Relaxed structures: Pm-3m SmRh(110) on F-43m AlAs(110)

4 cells of SmRh(110) on 3 of AlAs(110), with [001] along [1-1-2]; the film is strained by +0.1% and +0.1% in the plane and +0.1% along its normal. The learned potential PET-MAD placed the film on the substrate, for up to three pairs of terminations. DFT then relaxed up to 6 Å on each side of the interface, with the rest of the substrate held and the rest of the film rigid, and the same atoms of each slab alone.

The strained slab of Pm-3m SmRh(110) alone (20 Rh and 20 Sm atoms), relaxed in r2SCAN+rVV10:
40
Lattice="4.0073 5.6672 0 -8.0146 5.6672 0 0 0 23.04" pbc="T T F"
Sm -1.901 5.116 6.556
Sm -5.909 7.951 6.556
Sm 0.102 7.951 6.556
Sm -3.905 10.784 6.556
Rh -0.894 2.279 6.933
Rh -4.896 5.11 6.933
Rh 1.113 5.111 6.933
Rh -2.899 7.947 6.933
Rh -2.903 3.7 8.991
Rh -6.911 6.534 8.989
Rh -0.9 6.534 8.99
Rh -4.907 9.367 8.99
Sm 0.102 3.7 9.086
Sm -3.906 6.534 9.086
Sm 2.105 6.534 9.086
Sm -1.902 9.368 9.086
Rh -0.901 2.284 11.522
Rh -4.909 5.118 11.522
Sm -1.903 5.118 11.522
Rh 1.102 5.118 11.522
Sm -5.91 7.952 11.522
Rh -2.905 7.952 11.522
Sm 0.101 7.952 11.522
Sm -3.907 10.785 11.522
Sm 0.103 3.704 13.866
Sm -3.904 6.538 13.866
Sm 2.107 6.538 13.866
Sm -1.9 9.371 13.866
Rh -2.904 3.7 13.951
Rh -6.911 6.533 13.951
Rh -0.9 6.533 13.951
Rh -4.908 9.367 13.951
Rh -0.895 2.282 16.027
Rh -4.902 5.115 16.027
Rh 1.109 5.115 16.027
Rh -2.899 7.949 16.027
Sm -1.903 5.122 16.266
Sm -5.911 7.956 16.266
Sm 0.1 7.956 16.266
Sm -3.907 10.789 16.266
